Relaxed surfaces of KTaSSe (P63mc)

Miller indices refer to the conventional cell with roughly a = 3.5 Å, c = 15.9 Å. A slab's termination, or an adsorbate's site, needn't be the most stable one. Unless it was free, the lattice is the bulk crystal's, which may come from another functional.

A (0001) slab (4 K, 4 S, 4 Se and 4 Ta atoms), relaxed in r2SCAN+rVV10 with the first 6 atoms held:
16
Lattice="3.4884 0 0 0 6.0422 0 0 0 31.4406" pbc="T T F"
Se 1.744 1.007 13.25
Se 0 4.028 13.25
K 0 0 15.72
K 1.744 3.021 15.72
S 0 2.014 18.026
S 1.744 5.035 18.026
K 0 0.028 7.882
S 1.744 1.016 10.112
S 0 4.017 10.089
Ta 1.744 3.033 11.584
Ta 0 6.031 11.593
Ta 1.744 3.034 19.536
Ta 0 6.029 19.533
Se 0 1.996 21.17
Se 1.744 5.055 21.196
K 1.744 2.994 23.532

A (10-10) slab (8 K, 8 S, 8 Se and 8 Ta atoms), relaxed in r2SCAN+rVV10 with the first 12 atoms held:
32
Lattice="3.4884 0 0 0 15.8806 0 0 0 26.6373" pbc="T T F"
K 0 -0.001 11.808
Ta 0 3.811 11.808
K 0 7.939 11.808
Ta 0 11.752 11.808
S 1.744 2.304 12.815
Se 1.744 5.469 12.815
S 0 10.245 13.822
Se 0 13.409 13.822
K 1.744 -0.001 14.829
Ta 1.744 3.811 14.829
K 1.744 7.939 14.829
Ta 1.744 11.752 14.829
Se 0 13.113 7.655
K 1.744 7.656 7.785
S 0 9.994 8.087
K 1.744 15.661 8.136
Ta 1.744 11.595 8.873
Ta 1.744 3.756 9.265
Se 0 5.566 9.709
S 0 2.13 9.78
Se 1.744 13.401 10.748
S 1.744 10.224 10.923
S 0 2.284 15.715
Se 0 5.46 15.889
S 1.744 10.071 16.857
Se 1.744 13.506 16.928
Ta 0 11.697 17.372
Ta 0 3.655 17.765
S 1.744 2.054 18.55
K 0 7.72 18.502
K 0 15.597 18.852
Se 1.744 5.173 18.982

A (0001) slab (2 K, 2 S, 2 Se and 2 Ta atoms), relaxed in r2SCAN+rVV10 with the first 3 atoms held:
8
Lattice="3.4884 0 0 -1.7442 3.0211 0 0 0 28.9707" pbc="T T F"
Ta 0 0 11.593
Se 1.744 1.007 13.25
K 0 0 15.72
K 0 0 7.785
S 1.744 1.007 10.083
S 0 2.014 18.019
Ta 0 0 19.537
Se 0 2.014 21.172

A (10-11) slab (8 K, 8 S, 8 Se and 8 Ta atoms), relaxed in r2SCAN+rVV10 with the first 13 atoms held:
32
Lattice="3.4884 0 0 1.7442 16.1654 0 0 0 26.7189" pbc="T T F"
S 3.488 1.511 11.456
K 1.744 7.234 11.519
Se 3.488 12.797 11.552
Se 3.488 4.62 12.047
Ta 1.744 10.98 12.232
K 1.744 15.035 13.003
Ta 3.488 2.615 13.716
S 1.744 9.123 13.929
S 1.744 0.946 14.423
K 3.488 6.67 14.487
Se 1.744 12.232 14.52
Se 1.744 4.055 15.015
Ta 3.488 10.415 15.2
K 3.488 7.708 7.46
Ta 3.488 3.64 8.239
S 1.744 9.889 8.303
Se 1.744 13.013 8.395
S 1.744 1.968 8.478
Se 1.744 5.329 9.019
Ta 3.488 11.343 9.348
K 3.488 15.352 9.497
Ta 1.744 3.19 10.719
S 3.488 9.64 11.103
K 3.488 14.349 16.178
Ta 1.744 2.078 16.651
S 3.488 0.39 17.307
S 3.488 8.954 17.275
Ta 1.744 10.778 17.349
Se 3.488 3.471 18.032
K 1.744 6.12 17.961
Se 3.488 12.281 18.639
K 1.744 14.668 19.631

A (11-22) slab (12 K, 12 S, 12 Se and 12 Ta atoms), relaxed in r2SCAN+rVV10 with the first 20 atoms held:
48
Lattice="6.0422 0 0 0 16.2592 0 0 0 25.2517" pbc="T T F"
Se 5.035 4.967 10.657
Se 4.028 13.097 10.657
K 3.021 7.38 11.187
K 0 15.509 11.187
S 2.014 1.502 11.682
S 1.007 9.632 11.682
Ta 0 2.974 12.005
Ta 3.021 11.104 12.005
Se 2.014 4.593 12.361
Se 1.007 12.723 12.361
K 0 7.006 12.891
K 3.021 15.135 12.891
S 5.035 1.128 13.386
S 4.028 9.258 13.386
Ta 3.021 2.6 13.709
Ta 0 10.73 13.709
Se 5.035 4.219 14.065
Se 4.028 12.349 14.065
K 3.021 6.631 14.594
K 0 14.761 14.594
K 0.065 0.89 7.047
K 2.956 9.019 7.047
S 2.344 2.465 8.175
Se 1.943 6.174 8.174
S 0.678 10.594 8.175
Se 1.078 14.304 8.174
K 5.623 7.826 9.113
K 3.44 15.956 9.113
Ta 1.001 4.118 9.187
Ta 2.02 12.248 9.187
S 5.305 2.038 9.786
S 3.758 10.168 9.786
Ta 3.116 3.204 10.451
Ta 5.947 11.334 10.451
S 1.936 0.693 15.006
S 1.085 8.822 15.006
Ta 0.039 2.315 15.262
Ta 2.982 10.445 15.262
Se 2.205 3.652 15.985
Se 0.816 11.782 15.985
Ta 3.854 1.404 16.501
Ta 5.209 9.533 16.501
S 4.706 7.386 17.151
S 4.357 15.516 17.151
Se 5.309 2.976 17.661
Se 3.754 11.106 17.661
K 1.515 6.289 17.887
K 1.506 14.418 17.887
